Relaxed point defects in Sr2CuH5 (Ama2)

Each is one defect in a periodic cell, named by the atoms that it adds and removes. Nearby atoms may have rearranged, and its site needn't be the most stable one. Unless it was free, the lattice is the bulk crystal's, which may come from another functional.

Sr in place of one H atom (Cu10H49Sr21, charge -1), loosely relaxed in r2SCAN+rVV10:
80
Lattice="7.3013 -6.6055 2.2386 7.3013 6.6055 2.2386 -7.3013 0 8.9544" pbc="T T T"
H 3.19 -2.292 1.397
H 1.93 0.045 1.692
H 5.509 -0.22 1.817
Cu 1.948 -1.529 2.097
Cu 5.526 1.381 2.121
H 5.442 4.845 2.073
Sr 5.529 -2.743 2.265
Sr 7.274 6.537 2.322
H 2.052 -1.572 3.68
H 5.535 1.5 3.705
H 8.915 -1.458 3.765
Sr 9.372 -3.798 3.901
H 4.222 -4.392 3.985
H 6.852 -4.218 4.092
H 7.732 4.475 4.056
Sr -0.025 -0.498 4.19
H 5.355 -1.592 4.348
H 9.118 1.648 4.341
Sr 0.423 2.683 4.291
Sr 1.823 -3.82 4.361
Sr 10.936 -0.012 4.411
Sr 3.588 0.11 4.427
Sr 5.047 3.72 4.351
Cu 5.551 -5.127 4.55
Sr -3.577 0.071 4.517
Sr 7.231 0.018 4.576
H 10.148 -2.123 5.681
H 2.952 -2.045 5.749
H 0.529 -2.233 6.007
H 4.119 2.099 6.012
H 2.182 4.961 5.976
H 6.716 2.135 6.149
H 5.653 -5.081 6.161
H -1.649 -0.141 6.201
H 1.589 0.205 6.151
H 5.348 -0.131 6.332
H 9.267 0.281 6.437
H 1.883 -4.895 6.542
H 7.557 -1.573 6.503
H 12.766 -0.135 6.457
H -0.508 2.519 6.466
H 5.273 4.769 6.544
Sr 5.028 -2.525 6.626
Cu 1.788 -1.37 6.633
Cu -1.71 1.432 6.632
Cu 9.196 -1.308 6.701
Cu 5.375 1.426 6.759
Sr 2.014 2.794 6.993
H 0.583 4.509 8.121
H 1.958 -1.494 8.194
H -1.836 1.37 8.222
H 4.199 -4.485 8.298
H 5.448 1.415 8.334
H 3.213 4.531 8.546
Sr 1.779 -3.835 8.813
H -1.758 -1.741 8.767
H 5.356 -1.639 8.815
Sr -3.618 -0.125 8.835
Sr -1.697 3.739 8.757
Sr 7.34 -0.104 8.856
Sr 0.026 -0.022 8.883
Sr 5.543 3.722 8.894
H 1.857 1.631 8.964
Cu 1.781 5.202 8.958
Sr 3.67 -0.004 9.144
H -3.005 2.061 10.264
H 0.549 -2.214 10.389
H -0.472 2.062 10.373
H 6.786 2.101 10.456
H 1.688 5.088 10.53
H 4.178 2.086 10.624
H 3.108 -2.223 10.696
H 1.798 0.171 10.816
H 9.164 0.159 10.774
H 1.827 -5.05 10.856
H 5.511 -0.186 10.958
Cu 1.737 -1.404 11.139
Cu 5.547 1.428 11.247
Sr 1.77 2.774 11.154
H 5.55 1.53 12.841

Sr in place of one H atom (Cu10H49Sr21, charge -3), relaxed in r2SCAN+rVV10:
80
Lattice="7.3013 -6.6055 2.2386 7.3013 6.6055 2.2386 -7.3013 0 8.9544" pbc="T T T"
Sr -0.015 -0.005 0.155
H 4.292 2.056 1.321
H 3.187 -2.258 1.415
H 1.992 0.074 1.691
H 5.517 -0.21 1.787
Cu 1.923 -1.499 2.108
Cu 5.53 1.381 2.121
H 5.515 4.882 2.083
Sr 5.555 -2.74 2.234
H 4.238 -4.414 3.607
H 1.966 -1.565 3.686
H 5.532 1.512 3.702
H 8.868 -1.447 3.775
Sr 9.377 -3.774 3.927
H 6.834 -4.297 4.023
H 7.727 4.523 3.953
H 5.313 -1.595 4.331
Sr -0.061 -0.428 4.332
H 9.067 1.652 4.33
Sr 5.131 3.777 4.349
Sr 1.934 -3.851 4.417
Sr 10.957 0.031 4.402
Sr 3.553 0.136 4.386
Sr 0.312 2.77 4.352
Cu 5.427 -5.071 4.525
Sr 7.206 0.007 4.629
H 10.227 -2.1 5.665
H 2.958 -1.868 5.661
H 4.16 2.121 5.915
H 2.167 4.995 5.994
H 5.619 -5.049 6.137
H 0.546 -2.2 6.095
H 1.631 0.237 6.237
H 6.751 2.074 6.212
H -1.704 -0.211 6.325
H 5.311 -0.154 6.349
H 9.375 0.275 6.42
H 1.657 -4.986 6.527
H 7.601 -1.51 6.53
H 12.73 -0.109 6.475
Sr 4.871 -2.62 6.642
Cu -1.71 1.405 6.645
H -0.256 2.134 6.615
H 5.281 4.772 6.577
Sr 3.697 -6.441 6.745
Cu 1.826 -1.342 6.661
Cu 9.265 -1.314 6.693
Cu 5.339 1.413 6.74
Sr 2.117 2.814 7.005
H 0.589 4.475 8.085
H 2.042 -1.526 8.21
H -1.879 1.388 8.241
H 4.21 -4.497 8.259
H 5.339 1.42 8.316
Sr 1.743 -3.883 8.735
H 3.186 4.458 8.707
H -1.749 -1.758 8.775
H 5.328 -1.723 8.838
Sr 7.282 -0.161 8.809
Sr -3.612 -0.137 8.804
Sr 0.044 -0.002 8.829
Sr -1.68 3.743 8.795
Sr 5.559 3.704 8.897
H 1.882 1.633 8.97
Cu 1.737 5.192 8.978
Sr 3.664 -0.03 9.172
H 6.786 2.023 10.326
H 0.571 -2.201 10.358
H -0.464 2.07 10.379
H 4.189 2.064 10.636
H 1.644 5.139 10.558
H 3.14 -2.158 10.771
H 9.157 0.131 10.755
H 1.789 0.19 10.81
H 1.872 -5.025 10.851
H 5.484 -0.214 10.938
Cu 1.728 -1.38 11.151
Cu 5.588 1.399 11.205
Sr 1.775 2.806 11.155
H 5.615 1.536 12.783

Sr in place of one H atom (Cu10H49Sr21, charge +2, atomic moments summing to 0.3 μB), relaxed in r2SCAN+rVV10:
80
Lattice="7.3013 -6.6055 2.2386 7.3013 6.6055 2.2386 -7.3013 0 8.9544" pbc="T T T"
H 3.073 -1.848 1.449
H 3.905 1.848 1.445
H 5.404 -0.219 1.863
Sr 1.277 0.104 1.874
H 5.206 4.911 1.982
Sr 5.39 -2.753 2.207
Cu 1.827 -2.602 2.184
Cu 5.264 1.361 2.195
H 7.852 4.441 3.444
H 1.694 -1.64 3.558
H 5.28 1.535 3.774
H 6.015 6.468 3.824
H 6.987 -4.362 3.903
H 9.138 -1.094 3.857
H 1.785 1.366 3.889
H 4.311 -4.559 4.061
Sr 9.284 -3.33 4.373
H 5.523 -1.665 4.372
H 9.258 2.363 4.423
Sr 5.62 3.856 4.357
Cu 5.753 -5.265 4.456
Sr -3.62 0.024 4.482
Sr 7.229 0.15 4.475
Sr 10.962 0.176 4.62
Sr 1.809 -3.83 4.74
Sr 3.709 -0.066 4.656
Sr -0.022 -0.124 4.858
H 5.663 -5.305 6.046
H -0.469 2.111 5.974
H 6.793 2.186 6.048
H 7.874 -2.041 6.068
H 4.141 2.089 6.08
H 0.549 -2.188 6.225
H 3.181 -2.18 6.167
H 10.525 -1.938 6.183
H 5.536 -0.16 6.432
H 1.904 0.135 6.446
H 9.087 0.289 6.398
H -1.912 -0.166 6.49
Sr 5.576 -2.903 6.594
Sr 1.832 2.859 6.601
H 5.458 4.914 6.592
Cu 9.138 -1.31 6.743
Cu -1.779 1.482 6.69
Cu 5.507 1.465 6.696
H 1.808 -4.965 6.756
Cu 1.878 -1.467 6.812
H 9.112 -1.426 8.328
H -1.646 1.51 8.267
H 5.519 1.501 8.274
H 3.116 4.4 8.323
H 4.157 -4.466 8.4
H 1.847 -1.506 8.394
H 0.442 4.529 8.486
Sr -3.457 -0.041 8.622
H 1.755 1.666 8.659
H -1.741 -1.767 8.794
H 5.443 -1.744 8.779
Sr -1.968 3.751 8.819
Sr 5.465 3.765 8.847
Sr 3.658 0.031 8.855
Sr 7.249 -0.017 8.882
Cu 1.873 5.214 8.883
Sr 1.777 -3.791 8.967
Sr 0.007 -0.029 9.047
H 4.07 2.212 10.226
H 1.827 5.301 10.513
H 6.768 2.01 10.587
H -0.7 2.134 10.573
H 1.88 0.283 10.732
H 2.964 -2.322 10.811
H 0.467 -2.035 10.766
H 5.359 -0.111 10.789
H 9.082 0.194 10.825
Sr 1.769 2.863 10.751
Cu 5.267 1.545 11.037
H 1.69 -5.187 11.114
Cu 1.819 -1.249 11.215
Sr 7.022 -0.083 12.599
H 5.262 1.624 12.628

Sr in place of one H atom (Cu10H49Sr21, charge -2, atomic moments summing to 0.3 μB), relaxed in r2SCAN+rVV10:
80
Lattice="7.3013 -6.6055 2.2386 7.3013 6.6055 2.2386 -7.3013 0 8.9544" pbc="T T T"
Sr -0.013 -0.031 0.125
H 4.296 2.071 1.339
H 3.185 -2.269 1.421
H 1.966 0.064 1.7
H 5.512 -0.209 1.806
Cu 1.924 -1.512 2.109
Cu 5.538 1.387 2.122
H 5.482 4.876 2.074
Sr 5.549 -2.74 2.24
H 4.252 -4.398 3.74
H 1.975 -1.566 3.688
H 5.548 1.52 3.705
H 8.875 -1.455 3.769
Sr 9.375 -3.783 3.916
H 7.727 4.504 3.97
H 6.86 -4.288 4.052
H 5.334 -1.597 4.337
Sr -0.038 -0.44 4.29
H 9.092 1.659 4.345
Sr 0.357 2.753 4.328
Sr 5.093 3.764 4.345
Sr 1.91 -3.837 4.426
Sr 10.946 0.027 4.392
Sr 3.558 0.138 4.382
Cu 5.489 -5.096 4.533
Sr 7.224 0.024 4.612
H 10.21 -2.095 5.646
H 2.95 -1.901 5.672
H 4.152 2.118 5.935
H 2.19 4.951 5.973
H 5.631 -5.047 6.146
H 0.539 -2.199 6.067
H 1.613 0.239 6.201
H 6.753 2.083 6.233
H -1.703 -0.197 6.29
H 5.319 -0.144 6.333
H 9.378 0.278 6.443
H 1.679 -4.976 6.542
H 7.603 -1.512 6.523
H 12.75 -0.12 6.472
Sr 4.906 -2.584 6.622
Cu 1.814 -1.335 6.647
H -0.316 2.189 6.561
H 5.278 4.786 6.559
Sr 3.69 -6.466 6.743
Cu 9.255 -1.314 6.687
Cu -1.727 1.398 6.665
Cu 5.343 1.416 6.747
Sr 2.092 2.787 6.998
H 0.595 4.477 8.097
H 2.017 -1.519 8.196
H 4.23 -4.485 8.284
H -1.871 1.381 8.254
H 5.349 1.416 8.324
H 3.2 4.48 8.631
Sr 1.763 -3.87 8.749
H -1.755 -1.753 8.774
H 5.332 -1.697 8.819
Sr -3.62 -0.137 8.824
Sr 7.292 -0.144 8.823
Sr -1.691 3.746 8.776
Sr 0.036 -0.016 8.852
Sr 5.553 3.709 8.891
H 1.865 1.628 8.975
Cu 1.761 5.192 8.964
Sr 3.65 -0.023 9.17
H 0.562 -2.21 10.357
H -0.468 2.069 10.362
H 6.777 2.062 10.379
H 1.666 5.119 10.542
H 4.173 2.071 10.648
H 3.123 -2.184 10.741
H 1.857 -5.033 10.848
H 9.159 0.139 10.761
H 1.779 0.182 10.822
H 5.493 -0.205 10.94
Cu 1.723 -1.395 11.146
Cu 5.566 1.408 11.219
Sr 1.761 2.796 11.16
H 5.604 1.534 12.802

Sr in place of one Cu atom (Cu9H50Sr21, charge +1), loosely relaxed in r2SCAN+rVV10:
80
Lattice="7.3013 -6.6055 2.2386 7.3013 6.6055 2.2386 -7.3013 0 8.9544" pbc="T T T"
H 4.148 2.15 1.508
H 1.681 0.247 1.836
H 5.256 -0.243 1.887
Sr 1.799 -2.087 1.95
Sr 5.648 -2.778 2.077
Cu 5.377 1.346 2.191
H 7.221 4.286 3.066
H 6.727 -4.434 3.756
H 9.048 -1.444 3.793
H 5.379 1.488 3.774
H 4.112 -4.344 3.867
H 1.839 -1.527 4.092
H 5.481 -1.653 4.305
H 12.462 -1.589 4.294
H 1.875 1.698 4.328
H 9.086 2.048 4.278
Sr 5.245 3.815 4.29
Cu 5.431 -5.147 4.437
Sr 9.106 -3.809 4.355
Sr 7.273 0.105 4.435
Sr -3.583 -0.006 4.545
Sr 10.835 0.12 4.484
Sr 3.68 0.028 4.637
Sr 0.011 0.059 4.573
Sr 1.765 -3.903 4.791
H 6.808 2.291 5.898
H 5.49 -5.124 6.022
H 10.329 -2.066 5.97
H -0.492 2.13 5.958
H 7.81 -2.098 6.099
H 0.545 -2.184 6.243
H 3.168 -2.164 6.19
H 4.194 2.14 6.173
H 12.716 -0.131 6.307
H -1.813 -0.143 6.414
H 5.532 -0.114 6.379
H 1.819 0.171 6.392
H 9.051 0.235 6.391
H 5.55 4.912 6.539
Sr 5.528 -2.813 6.613
Sr 1.803 2.815 6.598
Cu 9.1 -1.366 6.729
Cu -1.785 1.484 6.687
Cu 5.614 1.502 6.689
H 1.858 -5.017 6.767
Cu 1.863 -1.411 6.781
H 4.194 -4.469 8.262
H 9.2 -1.466 8.318
H 5.752 1.522 8.261
H -1.74 1.561 8.26
H -0.487 -4.466 8.399
H 1.9 -1.426 8.363
H 0.568 4.307 8.54
H 3.105 4.337 8.544
H 1.902 1.589 8.626
H 1.871 -6.452 8.716
H -1.636 -1.639 8.745
H 5.561 -1.751 8.827
Sr -3.581 0.06 8.819
Sr 1.872 -3.734 8.916
Sr 0.04 0.003 8.922
Sr 3.773 -0.027 8.884
Sr 5.499 3.78 8.929
Sr -1.87 3.815 8.976
Cu 1.828 5.193 9.041
Sr 7.342 -0.062 9.063
H -3.66 -2.423 9.758
H 4.213 2.015 10.277
H 0.584 -2.07 10.441
H 3.153 -2.104 10.54
H -0.535 1.933 10.518
Sr 1.876 2.689 10.658
H 1.793 5.178 10.702
H 1.899 0.211 10.809
H 5.564 -0.194 10.875
H 1.788 -4.892 11.011
Cu 5.452 1.415 11.132
Cu 1.848 -1.374 11.171
H 5.294 1.551 12.705
Sr 7.154 0.075 13.326

Cu in place of one H atom (Cu11H49Sr20, charge +2), loosely relaxed in r2SCAN+rVV10:
80
Lattice="7.3013 -6.6055 2.2386 7.3013 6.6055 2.2386 -7.3013 0 8.9544" pbc="T T T"
H 4.201 2.211 1.736
H 5.457 -0.162 1.897
H 5.548 4.941 1.998
Sr 5.592 -2.779 2.154
H 1.689 0.11 2.162
Cu 5.554 1.427 2.198
H 3.102 -2.266 2.276
Cu 1.726 -1.477 2.286
H 4.342 -4.518 3.421
H 9.084 -1.444 3.677
H 5.631 1.505 3.79
H 6.836 -4.55 4
Sr 5.194 3.796 4.125
H 9.201 1.669 4.239
H 5.537 -1.67 4.318
Sr 11 -0.007 4.298
Sr -0.052 0.308 4.327
H 1.911 1.801 4.276
Cu 5.396 -5.192 4.402
Sr 2.253 -3.976 4.351
Sr 9.126 -3.689 4.365
Sr 3.732 0.072 4.385
Sr 7.348 0.041 4.514
Sr -3.638 -0.057 4.624
H 7.694 4.238 4.842
H 0.603 -2.149 5.407
H 10.34 -2.028 5.812
H 5.139 -5.019 5.947
H 3.18 -2.06 5.857
H 4.155 2.171 5.888
H -0.532 2.209 6.033
H 7.833 -2.075 6.055
H 1.799 0.175 6.173
H 6.908 2.273 6.245
H -1.708 -0.154 6.331
H 12.771 -0.182 6.334
H 5.539 -0.039 6.326
Cu 6.996 3.925 6.343
Cu 1.785 -1.434 6.388
H 9.135 0.209 6.362
H 5.645 4.835 6.474
H 1.92 -4.946 6.603
Sr 5.512 -2.754 6.601
Sr 1.855 2.811 6.634
Cu 9.163 -1.379 6.687
Cu -1.82 1.445 6.68
Cu 5.431 1.566 6.674
H 1.392 -1.719 7.885
H -0.467 -4.488 8.216
H 4.193 -4.458 8.25
H 9.217 -1.497 8.266
H -1.864 1.494 8.263
H 5.378 1.543 8.26
H 0.58 4.441 8.383
H 3.179 4.451 8.567
H 5.515 -1.658 8.746
H 1.828 1.625 8.72
H 1.853 -6.439 8.824
Sr 3.648 -0.043 8.846
Sr -1.796 3.826 8.805
Sr 1.866 -3.841 8.892
H -1.906 -1.669 8.872
Sr -0.036 0.001 8.907
Sr 7.305 0.063 8.891
Sr -3.646 0.048 9.015
Sr 5.587 3.8 9.016
Cu 1.822 5.171 9.103
H 0.564 -2.142 10.361
H 3.142 -2.122 10.413
H -0.503 2.142 10.422
H 4.194 2.107 10.454
H 1.858 0.158 10.695
H 5.478 -0.169 10.802
H 1.748 5.082 10.769
Sr 1.862 2.673 10.979
H 1.827 -4.9 11.129
Cu 1.826 -1.424 11.057
Cu 5.51 1.429 11.101
Sr -0.054 -6.501 11.163
H 5.526 1.553 12.672

Cu in place of one H atom (Cu11H49Sr20, charge +4), loosely relaxed in r2SCAN+rVV10:
80
Lattice="7.3013 -6.6055 2.2386 7.3013 6.6055 2.2386 -7.3013 0 8.9544" pbc="T T T"
H 3.155 -1.976 1.407
H 5.502 -0.162 1.882
Sr 5.451 -2.725 2.122
Cu 5.414 1.448 2.1
Cu 1.877 -1.375 2.168
H 1.804 0.26 2.172
H 5.488 4.936 2.185
H -1.742 -0.051 2.269
H 6.837 -4.455 3.424
H 1.908 -1.561 3.738
H 5.244 1.578 3.661
H 7.824 4.567 3.818
Sr 9.213 -3.913 3.948
H 12.691 1.517 3.909
H 2.996 3.984 3.951
H 5.409 -1.601 4.303
Cu 5.713 -5.037 4.404
Sr 1.763 -3.761 4.444
H 8.928 -1.505 4.432
Sr -0.044 -0.29 4.352
Sr 3.616 0.021 4.365
Sr 7.143 0.223 4.387
Sr 5.477 3.766 4.376
Sr 10.978 -0.048 4.485
H 9.207 1.702 4.513
H 4.287 -4.34 4.695
H 7.689 -2.659 5.6
H 6.815 -4.558 5.685
H 2.92 -2.01 5.828
H 4.167 2.079 5.834
H -0.257 2.12 5.871
H 0.494 -2.11 6.15
H -1.8 -0.12 6.122
H 6.713 2.141 6.133
Cu 8.941 -1.748 6.192
H 1.733 0.261 6.152
H 5.509 -0.162 6.324
H 1.771 -4.948 6.5
Cu -1.764 1.464 6.463
H 5.371 4.83 6.536
Sr 5.001 -2.567 6.576
Cu 1.796 -1.287 6.707
H 9.05 -0.218 6.674
Cu 5.355 1.411 6.694
Cu 7.488 -3.661 6.818
Sr 2.12 2.695 6.977
H 8.161 -2.4 7.562
H 4.217 -4.466 8.047
H -1.462 1.621 7.997
H 0.626 4.504 7.998
H 3.221 4.603 8.15
H 1.959 -1.432 8.289
H 5.212 1.487 8.265
Sr 1.758 -3.84 8.733
Sr -3.544 -0.017 8.731
H -1.715 -1.672 8.771
Sr 10.951 0.038 8.823
Cu 1.854 5.21 8.761
H 5.34 -1.702 8.862
Sr 7.209 0.008 8.868
Sr -1.658 3.814 8.939
Sr 5.486 3.788 8.883
Sr 0.032 0.012 9.058
H 1.862 1.624 9.052
Sr 3.647 -0.004 9.318
H -3.057 2.072 10.152
H 1.818 5.082 10.333
H 6.742 2.118 10.512
H -0.478 2.131 10.615
H 4.174 2.167 10.614
H 9.147 0.196 10.697
H 1.909 -5.031 10.815
H 0.627 -2.319 10.84
H 5.572 -0.162 11.01
Sr 1.86 2.859 11.249
H 1.713 0.209 11.312
Cu 5.479 1.46 11.266
H 3.24 -1.976 11.416
Cu 1.75 -1.378 11.44
Sr 7.321 -0.014 13.328

Cu in place of one H atom (Cu11H49Sr20, charge -2), relaxed in r2SCAN+rVV10:
80
Lattice="7.3013 -6.6055 2.2386 7.3013 6.6055 2.2386 -7.3013 0 8.9544" pbc="T T T"
H 3.127 -2.197 1.536
H 1.784 0.103 1.68
H 5.455 -0.229 1.852
H 5.44 4.85 2.078
Sr 5.497 -2.819 2.166
Cu 1.824 -1.449 2.17
Cu 5.49 1.379 2.174
H 6.778 -4.587 3.588
H 4.18 -4.447 3.702
Sr 9.195 -3.897 3.822
H 9.031 -1.463 3.811
H 1.876 -1.425 3.76
H 5.631 1.466 3.762
H 7.794 4.389 3.852
Cu 2.177 2.792 4.157
H 5.561 -1.714 4.339
H 9.123 1.66 4.339
Cu 5.462 -5.193 4.373
Sr 1.874 -3.752 4.382
Sr 0.093 0.178 4.381
Sr 5.32 3.744 4.42
Sr 10.916 -0.066 4.483
Sr -3.588 0.021 4.487
Sr 3.714 0.059 4.47
Sr 7.308 -0.004 4.666
H 10.196 -2.258 5.915
H 5.443 -5.094 5.962
H 0.555 -2.154 6.028
H -0.49 2.105 6.041
H 3.166 -2.162 6.116
H 4.156 2.199 6.112
H 6.796 2.116 6.156
H 12.708 -0.203 6.338
H 1.853 0.179 6.331
H -1.819 -0.213 6.376
H 5.319 -0.128 6.395
H 9.344 0.203 6.442
H 1.827 -4.918 6.532
H 5.523 4.951 6.546
Sr 5.7 -2.826 6.652
Cu 1.83 -1.41 6.677
Cu -1.776 1.383 6.689
Cu 9.069 -1.392 6.799
H 7.443 -1.258 6.769
Cu 5.437 1.456 6.765
Sr 1.824 2.784 6.849
H 4.201 -4.526 8.272
H 1.812 -1.487 8.269
H -1.774 1.437 8.261
H 5.499 1.449 8.341
H 0.489 4.464 8.324
H 9.299 -1.501 8.379
H 3.169 4.448 8.404
Sr 1.836 -3.821 8.761
H -1.79 -1.763 8.778
H 5.436 -1.745 8.838
Sr 5.525 3.784 8.83
Sr -3.631 -0.077 8.865
Sr 7.317 -0.05 8.94
Sr 3.663 -0.036 8.922
H 1.803 1.609 8.89
Sr -1.846 3.732 8.877
Cu 1.816 5.157 8.95
Sr -0.01 -0.044 8.965
H -3.083 1.987 10.24
H -0.514 2.092 10.413
H 4.152 2.106 10.428
H 0.536 -2.179 10.529
H 6.766 2.097 10.503
H 1.782 5.081 10.532
H 3.076 -2.246 10.662
H 1.781 -5.077 10.756
H 5.476 -0.211 10.845
H 9.141 0.125 10.775
H 1.852 0.17 10.782
Cu 5.43 1.398 11.142
Sr 1.805 2.755 11.119
Cu 1.795 -1.381 11.176
H 5.379 1.47 12.719
Sr 7.235 -0.068 13.361

Cu in place of one H atom (Cu11H49Sr20, charge +1, atomic moments summing to 0.3 μB), loosely relaxed in r2SCAN+rVV10:
80
Lattice="7.3013 -6.6055 2.2386 7.3013 6.6055 2.2386 -7.3013 0 8.9544" pbc="T T T"
H 4.183 2.134 1.754
H 5.511 -0.176 1.946
H 5.498 4.925 1.941
H 1.691 0.117 2.122
Sr 5.59 -2.816 2.168
Cu 1.658 -1.492 2.186
Cu 5.586 1.429 2.195
H 3.127 -2.128 2.336
H 0.512 -2.202 3.138
H 4.331 -4.533 3.478
H 9.094 -1.473 3.695
H 6.847 -4.512 3.828
H 5.708 1.539 3.777
Sr 5.476 3.868 4.145
H 9.177 1.669 4.232
Sr 2.212 -3.883 4.271
H 5.536 -1.674 4.33
Sr 10.998 0.003 4.329
Sr -0.009 0.211 4.346
H 1.873 1.776 4.281
Cu 5.479 -5.195 4.37
Sr 9.119 -3.734 4.382
Sr 3.726 0.077 4.363
Sr 7.368 0.011 4.506
H 0.458 -2.255 5.826
H 3.162 -2.069 5.787
H 4.183 2.187 5.802
H 5.314 -5.043 5.934
H 7.847 -2.091 6.011
H 10.429 -2.082 5.952
H -0.54 2.189 6.085
H 1.766 0.15 6.168
H -1.773 -0.167 6.292
H 12.834 -0.186 6.312
H 9.189 0.208 6.311
H 5.556 -0.029 6.351
H 6.916 2.22 6.37
H 1.94 -4.899 6.513
Cu 1.835 -1.445 6.469
Sr 5.504 -2.763 6.6
Sr 1.875 2.831 6.583
H 5.591 4.803 6.583
Cu 9.161 -1.382 6.665
Cu -1.864 1.419 6.658
Cu 5.384 1.575 6.685
Cu 6.901 3.843 6.683
Sr 3.652 6.581 6.734
H 1.778 -1.57 8.05
H 3.118 4.488 8.118
H -0.548 -4.42 8.201
H 4.19 -4.429 8.196
H 9.092 -1.442 8.244
H -1.945 1.448 8.244
H 5.245 1.566 8.269
H 0.556 4.437 8.391
H 5.507 -1.638 8.735
H 1.826 1.654 8.701
Sr 1.84 -3.85 8.845
Sr -0.035 -0.013 8.832
Sr 7.28 0.153 8.845
Sr -1.792 3.792 8.762
H -1.909 -1.655 8.914
Sr 3.614 -0.036 8.914
Cu 1.894 5.178 8.924
Sr -3.669 0.014 9.146
Sr 5.269 3.819 9.084
H 0.552 -2.156 10.343
H -0.541 2.115 10.302
H 3.132 -2.135 10.452
H 2.021 5.062 10.518
H 4.105 2.092 10.592
H 1.798 0.153 10.717
H 5.485 -0.161 10.783
H 9.079 0.172 10.857
Sr 1.729 2.738 11.002
H 1.863 -4.909 11.08
Cu 1.795 -1.437 11.072
Cu 5.491 1.429 11.129
H 5.567 1.497 12.704
Sr 7.345 -0.014 13.288

Cu in place of one H atom (Cu11H49Sr20, charge +3, atomic moments summing to 0.6 μB), loosely relaxed in r2SCAN+rVV10:
80
Lattice="7.3013 -6.6055 2.2386 7.3013 6.6055 2.2386 -7.3013 0 8.9544" pbc="T T T"
H 3.137 -2.059 1.519
H 4.188 2.121 1.459
H 5.478 -0.157 1.871
H 1.849 0.23 2.036
Sr 5.484 -2.757 2.058
Cu 5.493 1.453 2.147
Cu 1.819 -1.403 2.182
H 5.477 4.913 2.164
H -1.704 -0.071 2.279
H 6.786 -4.447 3.406
H 5.464 1.515 3.724
H 1.808 -1.524 3.754
H 3.082 4.199 3.825
H 7.82 4.525 3.751
H 9.001 -1.458 3.923
H 12.614 1.465 3.906
Sr 9.073 -3.828 4.029
H 5.387 -1.657 4.255
Sr 3.655 0.01 4.294
Cu 5.734 -5.054 4.449
Sr 1.769 -3.753 4.442
Sr -0.075 -0.218 4.4
Sr 5.512 3.753 4.394
Sr 10.933 -0.113 4.511
Sr 7.212 0.049 4.452
H 9.192 1.642 4.508
H 4.283 -4.412 4.774
H 6.931 -4.516 5.697
H 7.702 -2.316 5.773
H 2.949 -1.991 5.772
H 4.185 2.07 5.812
H -0.37 2.133 5.921
H 0.488 -2.072 6.116
H 1.772 0.277 6.106
H 6.751 2.092 6.111
H -1.816 -0.133 6.165
H 5.462 -0.181 6.304
H 1.758 -4.911 6.541
Sr 5.033 -2.608 6.546
Cu -1.842 1.449 6.514
Cu 9.055 -1.718 6.608
H 5.379 4.83 6.554
Cu 1.817 -1.276 6.653
Cu 5.379 1.397 6.676
H 9.107 -0.13 6.751
Cu 7.55 -3.582 6.903
Sr 2.161 2.669 7.029
H 8.269 -2.411 7.883
H 4.19 -4.463 8.028
H -1.702 1.554 8.081
H 1.963 -1.415 8.22
H 5.258 1.504 8.249
H 0.61 4.467 8.174
H 3.217 4.602 8.167
H -0.555 -4.473 8.397
Sr 1.799 -3.797 8.823
H 5.386 -1.719 8.823
H -1.784 -1.649 8.765
Cu 1.877 5.212 8.836
Sr -3.606 0.018 8.888
Sr 7.223 -0.018 8.931
Sr 10.946 0.043 8.854
Sr -1.737 3.789 8.905
Sr 5.496 3.802 8.902
Sr 0.014 0.009 8.994
H 1.858 1.604 9.031
Sr 3.669 -0.03 9.238
H 1.888 5.079 10.411
H -0.489 2.147 10.479
H 0.56 -2.193 10.568
H 4.168 2.169 10.572
H 9.13 0.193 10.755
H 1.861 -4.992 10.899
H 3.132 -2.166 10.857
H 5.54 -0.188 10.977
H 1.772 0.196 11.024
Sr 1.839 2.796 11.234
Cu 1.765 -1.394 11.263
Cu 5.431 1.424 11.259
Sr 7.31 -0.011 13.309

Cu in place of one H atom (Cu11H49Sr20, charge -1, atomic moments summing to 0.3 μB), relaxed in r2SCAN+rVV10:
80
Lattice="7.3013 -6.6055 2.2386 7.3013 6.6055 2.2386 -7.3013 0 8.9544" pbc="T T T"
H 4.217 2.029 1.355
H 3.116 -2.184 1.524
H 1.783 0.116 1.693
H 5.462 -0.221 1.853
H 5.411 4.844 2.067
Sr 5.473 -2.819 2.152
Cu 1.815 -1.442 2.17
Cu 5.503 1.385 2.167
H 6.765 -4.563 3.612
H 4.175 -4.447 3.718
Sr 9.157 -3.887 3.843
H 9.002 -1.466 3.809
H 1.877 -1.428 3.759
H 5.586 1.483 3.757
H 7.784 4.4 3.849
Cu 2.205 2.779 4.201
H 5.562 -1.717 4.332
H 9.117 1.667 4.344
Cu 5.459 -5.197 4.376
Sr 1.864 -3.75 4.383
Sr 0.073 0.136 4.417
Sr 5.314 3.761 4.418
Sr -3.584 0.024 4.49
Sr 3.707 0.045 4.478
Sr 10.917 -0.042 4.46
Sr 7.291 0.021 4.632
H 10.204 -2.255 5.891
H 5.469 -5.106 5.965
H 0.562 -2.144 6.027
H 3.17 -2.161 6.092
H -0.495 2.126 6.069
H 6.786 2.129 6.144
H 4.146 2.196 6.128
H 12.703 -0.202 6.324
H 1.853 0.182 6.348
H -1.797 -0.202 6.363
H 5.354 -0.135 6.386
H 9.335 0.201 6.444
H 1.825 -4.922 6.528
H 5.524 4.947 6.545
Sr 5.65 -2.836 6.636
Cu 1.846 -1.414 6.683
H 7.502 -1.373 6.666
Cu -1.781 1.391 6.696
Cu 9.117 -1.396 6.785
Cu 5.439 1.452 6.755
Sr 1.807 2.787 6.898
H 4.203 -4.505 8.286
H 1.83 -1.494 8.274
H -1.799 1.433 8.269
H 5.493 1.449 8.332
H 0.493 4.477 8.307
H 9.321 -1.529 8.358
H 3.168 4.456 8.404
Sr 1.827 -3.826 8.759
H -1.799 -1.758 8.773
H 5.446 -1.745 8.82
Sr 5.533 3.783 8.825
Sr -3.632 -0.084 8.877
Sr 7.321 -0.064 8.9
Sr 3.672 -0.036 8.941
H 1.815 1.605 8.917
Sr -1.831 3.739 8.857
Cu 1.816 5.169 8.947
Sr -0.01 -0.049 8.959
H -0.507 2.1 10.414
H 0.538 -2.217 10.518
H 4.157 2.113 10.453
H 6.77 2.107 10.497
H 1.772 5.084 10.527
H 3.079 -2.258 10.682
H 1.795 -5.077 10.771
H 5.483 -0.208 10.839
H 9.14 0.132 10.769
H 1.852 0.159 10.797
Cu 5.447 1.403 11.139
Sr 1.805 2.767 11.132
Cu 1.783 -1.399 11.17
H 5.409 1.469 12.719
Sr 7.227 -0.076 13.367
